Relaxed structures: P63/mmc CuS(0001) on Cmc21 Si2N2O(010)

7 cells of CuS(0001) on 2 of Si2N2O(010), with [1-540] along [001]; the film is strained by +3.1% and −2.4% in the plane and −0.1% along its normal. The learned potential PET-MAD placed the film on the substrate, for up to three pairs of terminations. DFT then relaxed up to 6 Å on each side of the interface, with the rest of the substrate held and the rest of the film rigid, and the same atoms of each slab alone.

The interface (42 Cu, 56 N, 28 O, 42 S and 56 Si atoms), relaxed in r2SCAN+rVV10:
224
Lattice="-9.6977 0 0 -4.8488 -8.8743 0 0 0 48" pbc="T T F"
N -11.4 -6.299 7.331
N -6.551 -6.299 7.331
O -9.278 -4.438 7.315
O -4.429 -4.438 7.315
N -6.549 -2.571 7.326
N -1.7 -2.571 7.326
Si -9.896 -5.891 7.687
Si -5.048 -5.891 7.687
Si -9.896 -2.983 7.686
Si -5.047 -2.983 7.686
O -7.172 0.001 8.223
O -2.323 0.001 8.223
Si -12.106 -7.269 8.494
Si -7.257 -7.269 8.494
Si -7.256 -1.605 8.492
Si -2.407 -1.605 8.492
N -8.926 -6.816 8.711
N -4.077 -6.816 8.711
N -8.926 -2.057 8.709
N -4.077 -2.057 8.709
N -11.377 -6.979 10.078
N -6.528 -6.979 10.078
N -6.528 -1.897 10.078
N -1.679 -1.897 10.078
Si -9.7 -7.303 10.206
Si -4.851 -7.303 10.206
Si -9.699 -1.571 10.204
Si -4.85 -1.571 10.204
O -9.392 0 10.448
O -4.543 0 10.448
O -11.881 -4.438 10.948
O -7.032 -4.438 10.948
Si -12.12 -6.017 11.291
Si -7.271 -6.017 11.291
Si -7.271 -2.859 11.292
Si -2.422 -2.859 11.292
N -8.947 -6.378 11.448
N -4.098 -6.378 11.448
N -8.947 -2.494 11.448
N -4.098 -2.494 11.448
N -11.373 -6.367 12.809
N -6.524 -6.367 12.809
N -6.524 -2.507 12.809
N -1.675 -2.507 12.809
Si -9.699 -6.005 12.957
Si -4.85 -6.005 12.957
Si -9.699 -2.869 12.957
Si -4.85 -2.869 12.957
O -9.443 -4.437 13.297
O -4.594 -4.437 13.297
O -7.019 0 13.701
O -2.17 0 13.701
Si -12.123 -7.306 14.041
Si -7.274 -7.306 14.041
Si -7.274 -1.568 14.041
Si -2.425 -1.568 14.041
N -8.948 -6.944 14.189
N -4.1 -6.944 14.189
N -8.948 -1.93 14.189
N -4.1 -1.93 14.189
N -11.373 -6.944 15.554
N -6.524 -6.944 15.554
N -6.524 -1.93 15.554
N -1.675 -1.93 15.554
Si -9.699 -7.306 15.701
Si -4.85 -7.306 15.701
Si -9.699 -1.568 15.701
Si -4.85 -1.568 15.701
O -9.443 0 16.042
O -4.594 0 16.042
O -11.867 -4.437 16.445
O -7.019 -4.437 16.445
Si -12.123 -6.005 16.786
Si -7.274 -6.005 16.786
Si -7.274 -2.869 16.786
Si -2.425 -2.869 16.786
N -8.948 -6.367 16.933
N -4.1 -6.367 16.933
N -8.949 -2.507 16.933
N -4.1 -2.507 16.933
N -11.373 -6.367 18.298
N -6.524 -6.367 18.298
N -6.524 -2.507 18.298
N -1.675 -2.507 18.298
Si -9.699 -6.005 18.446
Si -4.85 -6.005 18.446
Si -9.699 -2.869 18.446
Si -4.85 -2.869 18.446
O -9.443 -4.437 18.786
O -4.594 -4.437 18.786
O -7.019 0 19.19
O -2.17 0 19.19
Si -12.123 -7.306 19.53
Si -7.274 -7.306 19.53
Si -7.274 -1.568 19.53
Si -2.425 -1.568 19.53
N -8.948 -6.944 19.678
N -4.1 -6.944 19.678
N -8.948 -1.93 19.678
N -4.1 -1.93 19.678
N -11.371 -6.929 21.038
N -6.52 -6.961 21.058
N -6.538 -1.918 21.053
N -1.681 -1.931 21.06
Si -9.694 -7.295 21.182
Si -4.843 -7.304 21.196
Si -9.699 -1.568 21.197
Si -4.861 -1.555 21.175
O -9.451 -8.867 21.538
O -9.423 0 21.541
O -6.995 -4.44 21.875
O -11.816 -4.433 22.053
Si -12.113 -6.016 22.298
Si -7.258 -5.991 22.285
Si -7.297 -2.896 22.261
Si -2.43 -2.858 22.315
N -8.938 -6.321 22.359
N -4.101 -6.322 22.399
N -8.976 -2.542 22.415
N -4.11 -2.52 22.375
N -11.348 -6.51 23.782
N -6.488 -6.27 23.84
N -6.541 -2.59 23.79
Si -9.69 -6.08 23.898
Si -9.734 -2.913 23.944
Si -4.849 -2.821 23.892
N -1.714 -2.451 23.865
Si -4.784 -5.955 23.952
O -9.544 -4.5 24.223
O -4.511 -4.366 24.283
O -7.026 -0.167 24.701
O -6.778 -8.769 24.848
Si -12.16 -7.446 24.978
Si -7.284 -7.222 25.047
N -8.93 -7.1 24.975
Si -7.372 -1.734 25.021
N -4.175 -1.695 25.022
Si -2.478 -1.413 25.031
N -4.029 -6.931 25.102
N -8.984 -2.041 25.159
Cu -9.673 -8.781 25.489
Cu -4.239 -2.799 26.746
Cu -9.96 -1.997 26.81
Cu -4.774 -6.759 26.859
S -10.995 -7.542 26.963
S -6.489 -2.468 26.999
S -6.938 -6.552 27.172
Cu -7.515 -4.454 27.159
S -2.369 -1.64 27.262
Cu -11.367 -5.418 27.366
S -3.758 -4.844 27.385
S -9.682 -4.103 27.366
S -9.275 -0.003 27.473
Cu -7.133 -0.455 27.867
Cu -7.313 -6.438 29.542
Cu -10.07 -3.922 29.539
Cu -3.099 -1.355 29.514
Cu -10.819 -7.686 29.615
Cu -3.857 -5.125 29.559
Cu -6.654 -2.588 29.578
Cu -9.383 -0.08 29.647
S -6.655 -8.498 30.238
S -9.426 -5.984 30.228
S -5.984 -4.685 30.214
S -2.476 -3.45 30.249
S -5.242 -0.891 30.159
S -12.934 -7.192 30.259
S -8.773 -2.174 30.255
S -6.651 -8.498 32.34
S -12.885 -7.23 32.34
S -9.422 -5.962 32.34
S -5.958 -4.694 32.34
S -2.495 -3.426 32.34
S -8.729 -2.159 32.34
S -5.266 -0.891 32.34
Cu -8.768 -8.05 33.03
Cu -5.305 -6.782 33.03
Cu -11.539 -5.514 33.03
Cu -8.076 -4.246 33.03
Cu -4.612 -2.979 33.03
Cu -1.149 -1.711 33.03
Cu -7.383 -0.443 33.03
S -8.735 -8.074 35.352
Cu -10.864 -7.619 35.351
S -5.272 -6.806 35.352
Cu -7.4 -6.352 35.351
S -11.506 -5.538 35.352
Cu -3.937 -5.084 35.351
S -8.043 -4.271 35.352
Cu -10.171 -3.816 35.351
S -4.579 -3.003 35.352
Cu -6.708 -2.548 35.351
S -1.116 -1.735 35.352
Cu -3.244 -1.281 35.351
S -7.35 -0.467 35.352
Cu -9.478 -0.013 35.351
Cu -8.735 -8.045 37.658
Cu -5.271 -6.778 37.658
Cu -11.505 -5.51 37.658
Cu -8.042 -4.242 37.658
Cu -4.579 -2.974 37.658
Cu -1.115 -1.706 37.658
Cu -7.349 -0.439 37.658
S -6.609 -8.5 38.34
S -12.843 -7.232 38.34
S -9.38 -5.965 38.34
S -5.916 -4.697 38.34
S -2.453 -3.429 38.34
S -8.687 -2.161 38.34
S -5.224 -0.894 38.34
S -6.561 -8.491 40.524
S -12.795 -7.223 40.524
S -9.332 -5.955 40.524
S -5.868 -4.687 40.524
S -2.405 -3.42 40.524
S -8.639 -2.152 40.524
S -5.176 -0.884 40.524
Cu -10.664 -7.681 40.713
Cu -7.201 -6.413 40.713
Cu -3.737 -5.145 40.713
Cu -9.972 -3.878 40.713
Cu -6.508 -2.61 40.713
Cu -3.045 -1.342 40.713
Cu -9.279 -0.074 40.713

The strained slab of P63/mmc CuS(0001) alone (42 Cu and 42 S atoms), relaxed in r2SCAN+rVV10:
84
Lattice="-9.6977 0 0 -4.8488 -8.8743 0 0 0 26.88" pbc="T T F"
Cu -8.63 -8.119 6.719
S -10.754 -7.665 6.675
Cu -5.166 -6.852 6.716
S -7.29 -6.397 6.675
Cu -11.401 -5.584 6.717
S -3.827 -5.129 6.676
Cu -7.938 -4.316 6.716
S -10.062 -3.861 6.676
Cu -4.474 -3.049 6.716
S -6.598 -2.594 6.676
Cu -1.011 -1.781 6.717
S -3.135 -1.326 6.676
Cu -7.245 -0.513 6.717
S -9.369 -0.058 6.676
Cu -10.793 -7.649 8.945
Cu -7.33 -6.381 8.945
Cu -3.866 -5.113 8.945
Cu -10.101 -3.845 8.945
Cu -6.637 -2.578 8.945
Cu -3.174 -1.31 8.945
Cu -9.408 -0.042 8.945
S -6.678 -8.464 9.718
S -12.912 -7.196 9.718
S -9.449 -5.928 9.718
S -5.985 -4.66 9.718
S -2.522 -3.392 9.718
S -8.756 -2.124 9.718
S -5.293 -0.857 9.718
S -6.676 -8.464 11.811
S -12.91 -7.196 11.811
S -9.447 -5.928 11.811
S -5.984 -4.661 11.811
S -2.52 -3.393 11.811
S -8.754 -2.125 11.811
S -5.291 -0.857 11.811
Cu -8.794 -8.016 12.501
Cu -5.33 -6.748 12.501
Cu -11.564 -5.48 12.501
Cu -8.101 -4.213 12.501
Cu -4.637 -2.945 12.501
Cu -1.174 -1.677 12.501
Cu -7.408 -0.409 12.501
Cu -14.352 -8.853 14.822
S -8.761 -8.04 14.823
Cu -10.889 -7.586 14.822
S -5.297 -6.772 14.823
Cu -7.426 -6.318 14.822
S -11.531 -5.505 14.823
Cu -3.962 -5.05 14.822
S -8.068 -4.237 14.823
Cu -10.196 -3.782 14.822
S -4.604 -2.969 14.823
Cu -6.733 -2.515 14.822
S -1.141 -1.701 14.823
Cu -3.269 -1.247 14.822
S -7.375 -0.434 14.823
Cu -8.76 -8.011 17.129
Cu -5.296 -6.744 17.129
Cu -11.531 -5.476 17.129
Cu -8.067 -4.208 17.129
Cu -4.604 -2.941 17.129
Cu -1.14 -1.673 17.129
Cu -7.375 -0.405 17.129
S -6.634 -8.466 17.811
S -12.868 -7.199 17.811
S -9.405 -5.931 17.811
S -5.942 -4.663 17.811
S -2.478 -3.395 17.811
S -8.712 -2.128 17.811
S -5.249 -0.86 17.811
S -6.586 -8.457 19.995
S -12.821 -7.189 19.995
S -9.357 -5.921 19.995
S -5.894 -4.654 19.995
S -2.43 -3.386 19.995
S -8.664 -2.118 19.995
S -5.201 -0.85 19.995
Cu -10.69 -7.647 20.184
Cu -7.226 -6.38 20.184
Cu -3.763 -5.112 20.184
Cu -9.997 -3.844 20.184
Cu -6.533 -2.576 20.184
Cu -3.07 -1.308 20.184
Cu -9.304 -0.041 20.184

The interface (42 Cu, 56 N, 28 O, 42 S and 56 Si atoms), relaxed in r2SCAN+rVV10:
224
Lattice="-9.6977 0 0 -4.8488 -8.8743 0 0 0 48" pbc="T T F"
N -11.4 -6.299 7.192
N -6.551 -6.299 7.192
O -9.278 -4.438 7.177
O -4.429 -4.438 7.177
N -6.549 -2.571 7.188
N -1.7 -2.571 7.188
Si -9.896 -5.891 7.548
Si -5.048 -5.891 7.548
Si -9.896 -2.983 7.548
Si -5.047 -2.983 7.548
O -7.172 0.001 8.085
O -2.323 0.001 8.085
Si -12.106 -7.269 8.356
Si -7.257 -7.269 8.356
Si -7.256 -1.605 8.354
Si -2.407 -1.605 8.354
N -8.926 -6.816 8.572
N -4.077 -6.816 8.572
N -8.926 -2.057 8.57
N -4.077 -2.057 8.57
N -11.377 -6.979 9.939
N -6.528 -6.979 9.939
N -6.528 -1.897 9.939
N -1.679 -1.897 9.939
Si -9.7 -7.303 10.068
Si -4.851 -7.303 10.068
Si -9.699 -1.571 10.065
Si -4.85 -1.571 10.065
O -9.392 0 10.309
O -4.543 0 10.309
O -11.881 -4.438 10.81
O -7.032 -4.438 10.81
Si -12.12 -6.017 11.153
Si -7.271 -6.017 11.153
Si -7.271 -2.859 11.153
Si -2.422 -2.859 11.153
N -8.947 -6.378 11.31
N -4.098 -6.378 11.31
N -8.947 -2.494 11.31
N -4.098 -2.494 11.31
N -11.373 -6.367 12.671
N -6.524 -6.367 12.671
N -6.524 -2.507 12.671
N -1.675 -2.507 12.671
Si -9.699 -6.005 12.818
Si -4.85 -6.005 12.818
Si -9.699 -2.869 12.818
Si -4.85 -2.869 12.818
O -9.443 -4.437 13.159
O -4.594 -4.437 13.159
O -7.019 0 13.562
O -2.17 0 13.562
Si -12.123 -7.306 13.903
Si -7.274 -7.306 13.903
Si -7.274 -1.568 13.903
Si -2.425 -1.568 13.903
N -8.948 -6.944 14.05
N -4.1 -6.944 14.05
N -8.948 -1.93 14.05
N -4.1 -1.93 14.05
N -11.373 -6.944 15.415
N -6.524 -6.944 15.415
N -6.524 -1.93 15.415
N -1.675 -1.93 15.415
Si -9.699 -7.306 15.563
Si -4.85 -7.306 15.563
Si -9.699 -1.568 15.563
Si -4.85 -1.568 15.563
O -9.443 0 15.903
O -4.594 0 15.903
O -11.867 -4.437 16.307
O -7.019 -4.437 16.307
Si -12.123 -6.005 16.647
Si -7.274 -6.005 16.647
Si -7.274 -2.869 16.647
Si -2.425 -2.869 16.647
N -8.948 -6.367 16.795
N -4.1 -6.367 16.795
N -8.949 -2.507 16.795
N -4.1 -2.507 16.795
N -11.373 -6.367 18.16
N -6.524 -6.367 18.16
N -6.524 -2.507 18.16
N -1.675 -2.507 18.16
Si -9.699 -6.005 18.308
Si -4.85 -6.005 18.308
Si -9.699 -2.869 18.308
Si -4.85 -2.869 18.308
O -9.443 -4.437 18.648
O -4.594 -4.437 18.648
O -7.019 0 19.052
O -2.17 0 19.052
Si -12.123 -7.306 19.392
Si -7.274 -7.306 19.392
Si -7.274 -1.568 19.392
Si -2.425 -1.568 19.392
N -8.948 -6.944 19.54
N -4.1 -6.944 19.54
N -8.948 -1.93 19.54
N -4.1 -1.93 19.54
N -11.38 -6.938 20.906
N -6.525 -6.928 20.894
N -6.52 -1.925 20.901
N -1.672 -1.936 20.917
Si -9.708 -7.298 21.042
Si -4.848 -7.292 21.058
Si -9.697 -1.567 21.064
Si -4.842 -1.556 21.05
O -14.295 -8.868 21.405
O -9.447 -8.863 21.39
O -7.004 -4.417 21.841
O -11.833 -4.436 21.884
Si -7.303 -5.993 22.115
Si -7.273 -2.852 22.135
N -8.978 -6.332 22.244
Si -12.114 -6.019 22.17
Si -2.416 -2.865 22.17
N -4.096 -6.334 22.269
N -8.951 -2.507 22.314
N -4.079 -2.47 22.287
N -6.493 -6.403 23.579
N -6.495 -2.35 23.623
N -11.401 -6.463 23.686
N -1.655 -2.472 23.704
Si -9.701 -6.117 23.816
Si -4.85 -5.951 23.785
Si -4.825 -2.768 23.823
Si -9.689 -2.942 23.853
O -9.531 -4.527 24.149
O -4.721 -4.358 24.08
Si -7.48 -1.486 24.687
Si -7.217 -7.302 24.822
O -12.005 -8.825 24.855
N -8.849 -7.115 24.866
Si -2.47 -1.543 24.898
O -1.892 -0.008 24.877
Si -12.298 -7.194 24.997
N -4.226 -6.767 25.109
N -8.916 -2.134 25.124
N -4.082 -1.895 25.068
Cu -5.614 -6.272 26.581
Cu -9.097 -7.284 26.795
S -11.277 -6.695 26.805
Cu -8.35 -3.249 26.789
Cu -5.012 -2.03 26.808
Cu -1.476 -0.99 27.121
Cu -11.956 -4.66 27.227
S -7.687 -5.452 27.372
S -4.407 -4.245 27.536
S -10.501 -3.046 27.579
S -6.995 -1.619 27.683
S -3.628 -0.349 27.683
S -4.897 -8.174 27.788
Cu -12.188 -8.19 28.193
S -7.764 -5.5 29.527
S -4.351 -4.269 29.646
S -10.58 -3.019 29.706
S -7.063 -1.824 29.798
S -3.651 -0.444 29.775
S -5.107 -8.123 29.863
S -11.354 -6.832 29.878
Cu -9.906 -5.15 30.293
Cu -7.235 -7.53 30.405
Cu -3.75 -6.329 30.436
Cu -6.441 -3.91 30.421
Cu -3.019 -2.564 30.39
Cu -9.203 -1.364 30.442
Cu -5.834 -0.008 30.4
Cu -12.859 -8.475 32.743
S -7.267 -7.662 32.742
Cu -9.395 -7.207 32.743
S -3.804 -6.394 32.742
Cu -5.932 -5.939 32.743
S -10.038 -5.126 32.742
Cu -12.166 -4.671 32.743
S -6.574 -3.859 32.742
Cu -8.703 -3.404 32.743
S -3.111 -2.591 32.742
Cu -5.239 -2.136 32.743
S -9.345 -1.323 32.742
Cu -1.776 -0.868 32.743
S -5.882 -0.055 32.742
Cu -7.296 -7.631 35.065
Cu -3.833 -6.364 35.065
Cu -10.067 -5.096 35.065
Cu -6.603 -3.828 35.065
Cu -3.14 -2.56 35.065
Cu -9.374 -1.293 35.065
Cu -5.911 -0.025 35.065
S -5.178 -8.081 35.754
S -11.412 -6.814 35.754
S -7.949 -5.546 35.754
S -4.485 -4.278 35.754
S -10.719 -3.01 35.754
S -7.256 -1.742 35.754
S -3.792 -0.475 35.754
S -5.165 -8.093 37.852
S -11.399 -6.825 37.852
S -7.935 -5.558 37.852
S -4.472 -4.29 37.852
S -10.706 -3.022 37.852
S -7.243 -1.754 37.852
S -3.779 -0.487 37.852
Cu -12.74 -8.542 38.588
Cu -9.276 -7.274 38.588
Cu -5.813 -6.007 38.588
Cu -12.047 -4.739 38.588
Cu -8.584 -3.471 38.588
Cu -5.12 -2.203 38.588
Cu -1.657 -0.935 38.588
S -12.75 -8.542 40.862
Cu -7.157 -7.727 40.871
S -9.287 -7.274 40.862
Cu -3.694 -6.459 40.871
S -5.823 -6.007 40.862
Cu -9.928 -5.191 40.871
S -12.057 -4.739 40.862
Cu -6.465 -3.924 40.871
S -8.594 -3.471 40.862
Cu -3.001 -2.656 40.871
S -5.13 -2.203 40.862
Cu -9.235 -1.388 40.871
S -1.667 -0.936 40.862
Cu -5.772 -0.12 40.871

The strained slab of P63/mmc CuS(0001) alone (42 Cu and 42 S atoms), relaxed in r2SCAN+rVV10:
84
Lattice="-9.6977 0 0 -4.8488 -8.8743 0 0 0 26.88" pbc="T T F"
Cu -12.644 -8.484 6.684
Cu -9.18 -7.217 6.683
Cu -5.717 -5.949 6.683
Cu -11.951 -4.681 6.683
Cu -8.487 -3.414 6.683
Cu -5.024 -2.146 6.683
Cu -1.561 -0.879 6.684
S -5.082 -8.027 6.878
S -11.315 -6.758 6.877
S -7.852 -5.491 6.877
S -4.389 -4.223 6.876
S -10.622 -2.956 6.877
S -7.16 -1.688 6.876
S -3.696 -0.421 6.877
S -5.079 -8.018 9.05
S -11.314 -6.75 9.049
S -7.85 -5.482 9.049
S -4.387 -4.215 9.049
S -10.621 -2.947 9.049
S -7.158 -1.679 9.049
S -3.694 -0.411 9.049
Cu -10.671 -8.834 9.766
Cu -7.207 -7.565 9.766
Cu -3.743 -6.297 9.766
Cu -9.978 -5.03 9.766
Cu -6.514 -3.762 9.766
Cu -3.052 -2.495 9.766
Cu -9.284 -1.228 9.766
Cu -12.814 -8.441 12.058
S -7.222 -7.628 12.057
Cu -9.351 -7.174 12.058
S -3.759 -6.361 12.057
Cu -5.887 -5.906 12.058
S -9.993 -5.093 12.057
Cu -12.121 -4.638 12.058
S -6.53 -3.825 12.057
Cu -8.658 -3.37 12.058
S -3.066 -2.557 12.057
Cu -5.194 -2.103 12.058
S -9.3 -1.29 12.057
Cu -1.731 -0.835 12.058
S -5.837 -0.022 12.057
Cu -10.715 -8.866 14.379
Cu -7.251 -7.598 14.379
Cu -3.788 -6.33 14.379
Cu -10.022 -5.063 14.379
Cu -6.559 -3.795 14.379
Cu -3.095 -2.527 14.379
Cu -9.329 -1.259 14.379
S -5.133 -8.048 15.069
S -11.367 -6.78 15.069
S -7.904 -5.512 15.069
S -4.44 -4.245 15.069
S -10.675 -2.977 15.069
S -7.211 -1.709 15.069
S -3.748 -0.441 15.069
S -5.12 -8.06 17.166
S -11.354 -6.792 17.166
S -7.891 -5.524 17.166
S -4.427 -4.256 17.166
S -10.661 -2.989 17.166
S -7.198 -1.721 17.166
S -3.735 -0.453 17.166
Cu -12.695 -8.509 17.903
Cu -9.232 -7.241 17.903
Cu -5.768 -5.973 17.903
Cu -12.002 -4.705 17.903
Cu -8.539 -3.438 17.903
Cu -5.075 -2.17 17.903
Cu -1.612 -0.902 17.903
S -12.705 -8.509 20.177
Cu -7.113 -7.694 20.185
S -9.242 -7.241 20.177
Cu -3.649 -6.426 20.185
S -5.778 -5.973 20.177
Cu -9.883 -5.158 20.185
S -12.013 -4.705 20.177
Cu -6.42 -3.89 20.185
S -8.549 -3.438 20.177
Cu -2.956 -2.623 20.185
S -5.086 -2.17 20.177
Cu -9.191 -1.355 20.185
S -1.622 -0.902 20.177
Cu -5.727 -0.087 20.185

The interface (42 Cu, 56 N, 28 O, 42 S and 56 Si atoms), relaxed in r2SCAN+rVV10:
224
Lattice="-9.6977 0 0 -4.8488 -8.8743 0 0 0 48" pbc="T T F"
O -11.606 -8.872 6.877
O -6.757 -8.872 6.877
N -8.96 -7.148 7.42
N -4.111 -7.148 7.42
N -8.959 -1.725 7.42
N -4.11 -1.725 7.42
Si -7.413 -1.339 7.547
Si -2.564 -1.339 7.547
Si -12.264 -7.533 7.55
Si -7.415 -7.533 7.55
N -11.347 -6.918 8.794
N -6.498 -6.918 8.794
N -6.497 -1.954 8.792
N -1.649 -1.954 8.792
Si -9.667 -7.328 8.928
Si -4.818 -7.328 8.928
Si -9.666 -1.543 8.928
Si -4.817 -1.543 8.928
O -14.429 -8.873 9.488
O -9.58 -8.873 9.488
O -11.83 -4.436 9.681
O -6.981 -4.436 9.681
Si -12.13 -5.982 10.034
Si -7.281 -5.982 10.034
Si -7.281 -2.89 10.034
Si -2.433 -2.89 10.034
N -8.947 -6.341 10.161
N -4.098 -6.341 10.161
N -8.948 -2.53 10.162
N -4.099 -2.53 10.162
N -11.372 -6.362 11.532
N -6.524 -6.362 11.532
N -6.523 -2.512 11.531
N -1.674 -2.512 11.531
Si -9.698 -6.002 11.675
Si -4.849 -6.002 11.675
Si -9.698 -2.872 11.676
Si -4.849 -2.872 11.676
O -9.451 -4.437 12.033
O -4.603 -4.437 12.033
O -7.019 0 12.417
O -2.17 0 12.417
Si -12.123 -7.306 12.757
Si -7.274 -7.306 12.757
Si -7.274 -1.568 12.757
Si -2.425 -1.568 12.757
N -8.948 -6.944 12.905
N -4.1 -6.944 12.905
N -8.948 -1.93 12.905
N -4.1 -1.93 12.905
N -11.373 -6.944 14.27
N -6.524 -6.944 14.27
N -6.524 -1.93 14.27
N -1.675 -1.93 14.27
Si -9.699 -7.306 14.417
Si -4.85 -7.306 14.417
Si -9.699 -1.568 14.417
Si -4.85 -1.568 14.417
O -9.443 0 14.758
O -4.594 0 14.758
O -11.867 -4.437 15.161
O -7.019 -4.437 15.161
Si -12.123 -6.005 15.502
Si -7.274 -6.005 15.502
Si -7.274 -2.869 15.502
Si -2.425 -2.869 15.502
N -8.948 -6.367 15.649
N -4.1 -6.367 15.649
N -8.949 -2.507 15.649
N -4.1 -2.507 15.649
N -11.373 -6.367 17.014
N -6.524 -6.367 17.014
N -6.524 -2.507 17.014
N -1.675 -2.507 17.014
Si -9.699 -6.005 17.162
Si -4.85 -6.005 17.162
Si -9.699 -2.869 17.162
Si -4.85 -2.869 17.162
O -9.443 -4.437 17.502
O -4.594 -4.437 17.502
O -7.019 0 17.906
O -2.17 0 17.906
Si -12.123 -7.306 18.247
Si -7.274 -7.306 18.247
Si -7.274 -1.568 18.247
Si -2.425 -1.568 18.247
N -8.948 -6.944 18.394
N -4.1 -6.944 18.394
N -8.948 -1.93 18.394
N -4.1 -1.93 18.394
N -11.373 -6.944 19.759
N -6.524 -6.944 19.759
N -6.524 -1.93 19.759
N -1.675 -1.93 19.759
Si -9.699 -7.306 19.907
Si -4.85 -7.306 19.907
Si -9.699 -1.568 19.907
Si -4.85 -1.568 19.907
O -4.596 -0.001 20.243
O -9.439 0 20.257
O -11.864 -4.433 20.627
O -7.021 -4.46 20.657
Si -12.121 -5.993 20.988
Si -7.276 -6.027 21.018
Si -7.269 -2.887 20.977
Si -2.427 -2.87 20.985
N -4.107 -6.346 21.127
N -8.947 -2.527 21.117
N -4.097 -2.509 21.132
N -8.947 -6.398 21.17
N -11.364 -6.322 22.511
N -6.518 -2.502 22.475
N -1.675 -2.522 22.498
N -6.549 -6.364 22.556
Si -4.879 -5.972 22.624
Si -9.707 -2.896 22.614
Si -4.852 -2.859 22.641
Si -9.692 -5.993 22.672
O -9.41 -4.437 22.99
O -4.601 -4.422 22.984
O -11.957 -8.832 23.196
O -2.302 -0.004 23.313
Si -12.124 -7.293 23.709
Si -2.413 -1.576 23.75
Si -7.269 -1.511 23.666
Si -7.268 -7.331 23.829
N -4.093 -6.901 23.822
N -8.924 -1.973 23.83
N -4.085 -1.951 23.883
N -8.959 -6.864 23.995
N -1.624 -1.875 25.235
N -6.543 -1.729 25.16
Si -4.812 -7.412 25.258
N -6.447 -7.181 25.312
N -11.502 -7.025 25.289
Si -9.706 -1.525 25.253
Si -4.898 -1.507 25.318
Si -9.858 -7.333 25.384
O -9.127 -0.043 25.597
O -9.322 -8.838 25.712
Cu -6.921 -2.903 26.559
Cu -12.779 -6.575 26.747
Cu -2.148 -2.938 26.822
S -4.447 -2.8 26.951
Cu -6.66 -7.862 27.195
Cu -9.37 -5.945 27.414
Cu -8.853 -1.881 27.554
S -11.377 -4.959 27.689
S -5.048 -6.291 27.771
S -8.078 -4.043 27.935
S -1.169 -1.111 28.008
S -7.173 -0.231 27.998
S -8.663 -7.885 28.116
Cu -5.322 -1.429 28.506
S -11.208 -4.917 29.84
S -4.836 -6.24 29.89
S -7.708 -3.705 30.012
S -11.927 -8.745 30.062
S -8.436 -7.39 30.135
S -4.195 -2.345 30.144
S -0.83 -1.111 30.071
Cu -3.615 -4.455 30.621
Cu -14.038 -8.268 30.722
Cu -10.641 -6.963 30.68
Cu -6.925 -5.753 30.68
Cu -9.867 -3.263 30.692
Cu -6.323 -1.973 30.744
Cu -2.941 -0.603 30.767
S -14.18 -8.386 33.021
Cu -6.611 -7.931 33.022
S -10.717 -7.118 33.021
Cu -12.845 -6.663 33.022
S -7.253 -5.85 33.021
Cu -9.381 -5.395 33.022
S -3.79 -4.582 33.021
Cu -5.918 -4.128 33.022
S -10.024 -3.314 33.021
Cu -2.454 -2.86 33.022
S -6.561 -2.047 33.021
Cu -8.689 -1.592 33.022
S -3.097 -0.779 33.021
Cu -5.225 -0.324 33.022
Cu -14.209 -8.355 35.343
Cu -10.746 -7.088 35.343
Cu -7.282 -5.82 35.343
Cu -3.819 -4.552 35.343
Cu -10.053 -3.284 35.343
Cu -6.589 -2.017 35.343
Cu -3.126 -0.749 35.343
S -12.091 -8.805 36.033
S -8.627 -7.537 36.033
S -5.164 -6.269 36.033
S -11.398 -5.002 36.033
S -7.935 -3.734 36.033
S -4.471 -2.466 36.033
S -1.008 -1.198 36.033
S -12.078 -8.817 38.13
S -8.614 -7.549 38.13
S -5.151 -6.281 38.13
S -11.385 -5.014 38.13
S -7.921 -3.746 38.13
S -4.458 -2.478 38.13
S -0.994 -1.21 38.13
Cu -6.492 -7.998 38.867
Cu -12.726 -6.73 38.867
Cu -9.262 -5.463 38.867
Cu -5.799 -4.195 38.867
Cu -2.335 -2.927 38.867
Cu -8.57 -1.659 38.867
Cu -5.106 -0.392 38.867
Cu -14.07 -8.451 41.149
S -6.502 -7.998 41.141
Cu -10.607 -7.183 41.149
S -12.736 -6.73 41.141
Cu -7.143 -5.915 41.149
S -9.273 -5.463 41.141
Cu -3.68 -4.647 41.149
S -5.809 -4.195 41.141
Cu -9.914 -3.38 41.149
S -2.346 -2.927 41.141
Cu -6.451 -2.112 41.149
S -8.58 -1.659 41.141
Cu -2.987 -0.844 41.149
S -5.116 -0.392 41.141
